Relaxed structures: P63/mmc Pt2B(0001) on P6/mmm YCu5(0001)

3 cells of Pt2B(0001) on 1 of YCu5(0001), with [01-10] along [11-20]; the film is strained by −1.4% and −1.4% in the plane and +1.7% along its normal. The learned potential PET-MAD placed the film on the substrate, for up to three pairs of terminations. DFT then relaxed up to 6 Å on each side of the interface, with the rest of the substrate held and the rest of the film rigid, and the same atoms of each slab alone.

The interface (9 B, 15 Cu, 18 Pt and 3 Y atoms), relaxed in r2SCAN+rVV10:
45
Lattice="4.9949 0 0 -2.4974 4.3257 0 0 0 38.4" pbc="T T F"
Cu 2.493 0.002 6.509
Cu 1.243 2.161 6.507
Cu 3.744 2.163 6.51
Y 4.994 0 8.38
Cu 2.496 1.444 8.453
Cu 0.001 2.885 8.453
Cu 2.494 0 10.436
Cu 1.248 2.163 10.438
Cu 3.745 2.162 10.436
Y 4.993 0.001 12.338
Cu 2.497 1.441 12.461
Cu -0.005 2.885 12.461
Cu 2.485 0 14.464
Cu 1.249 2.17 14.469
Cu 3.745 2.156 14.464
Y 4.99 0.002 16.162
Cu 2.491 1.443 16.55
Cu -0.005 2.884 16.55
Pt 3.31 0.002 18.643
Pt 0.834 1.456 18.65
Pt 3.331 2.873 18.643
B 4.989 0.003 20.067
B 2.492 1.444 20.104
B -0.006 2.886 20.104
Pt 3.325 0.003 21.451
Pt 0.827 1.444 21.454
Pt 3.324 2.887 21.451
Pt 2.477 1.418 23.863
Pt -0.02 2.86 23.863
Pt 2.477 4.302 23.863
B 0.813 1.418 25.275
B 3.31 2.86 25.275
B 0.813 4.301 25.275
Pt 2.478 1.417 26.688
Pt -0.02 2.859 26.688
Pt 2.478 4.301 26.688
Pt 0.815 1.418 29.091
Pt 3.313 2.86 29.091
Pt 0.815 4.302 29.091
B 2.481 1.413 30.566
B -0.016 2.855 30.566
B 2.481 4.297 30.566
Pt 0.813 1.408 31.941
Pt 3.31 2.85 31.941
Pt 0.813 4.292 31.941

The strained slab of P63/mmc Pt2B(0001) alone (9 B and 18 Pt atoms), relaxed in r2SCAN+rVV10:
27
Lattice="4.9949 0 0 -2.4974 4.3257 0 0 0 26.88" pbc="T T F"
Pt 0.822 1.432 6.764
Pt 3.319 2.873 6.764
Pt 0.822 4.315 6.764
B 2.485 1.434 8.157
B -0.012 2.876 8.157
B 2.485 4.317 8.157
Pt 3.321 0.003 9.623
Pt 0.824 1.445 9.623
Pt 3.321 2.887 9.623
Pt 4.987 0.002 12.028
Pt 2.49 1.444 12.028
Pt -0.007 2.886 12.028
B 3.323 0.002 13.44
B 0.825 1.444 13.44
B 3.323 2.885 13.44
Pt 4.988 0.002 14.853
Pt 2.491 1.443 14.853
Pt -0.007 2.885 14.853
Pt 3.325 0.002 17.256
Pt 0.828 1.444 17.256
Pt 3.325 2.886 17.256
B 2.494 1.439 18.731
B -0.004 2.881 18.731
B 2.494 4.323 18.731
Pt 0.826 1.434 20.106
Pt 3.323 2.876 20.106
Pt 0.826 4.318 20.106

The interface (9 B, 15 Cu, 18 Pt and 3 Y atoms), relaxed in r2SCAN+rVV10:
45
Lattice="4.9949 0 0 -2.4974 4.3257 0 0 0 38.4" pbc="T T F"
Cu 2.495 1.444 6.545
Cu 0 2.886 6.545
Y 4.992 0.001 6.774
Cu 2.497 0 8.56
Cu -1.249 2.163 8.56
Cu 1.25 2.164 8.562
Y 0 0.001 10.611
Cu 2.499 1.443 10.561
Cu 0 2.884 10.562
Cu 2.498 0.003 12.558
Cu -1.248 2.165 12.558
Cu 1.249 2.165 12.557
Cu 2.496 1.447 14.531
Cu 0.003 2.886 14.531
Y 0.001 0.004 14.839
Cu 1.245 2.16 16.544
Cu 2.506 0.004 16.55
Cu -1.253 2.175 16.55
Pt 0 0.005 17.703
Pt 2.495 1.445 18.76
Pt -0.001 2.886 18.76
B 1.673 0 20.087
B 4.154 1.452 20.088
B 1.662 2.884 20.086
Pt 0 0.006 21.28
Pt 2.491 1.448 21.523
Pt 0.004 2.884 21.523
Pt 4.139 1.413 23.874
Pt 1.641 2.855 23.874
Pt -0.856 4.297 23.874
B 2.474 1.412 25.287
B -0.023 2.854 25.287
B 2.474 4.296 25.287
Pt 4.139 1.412 26.699
Pt 1.642 2.854 26.699
Pt -0.856 4.296 26.699
Pt 2.477 1.413 29.102
Pt -0.021 2.855 29.102
Pt 2.477 4.297 29.102
B 4.143 1.408 30.577
B 1.645 2.85 30.577
B -0.852 4.292 30.577
Pt 2.474 1.403 31.952
Pt -0.023 2.844 31.952
Pt 2.475 4.286 31.952
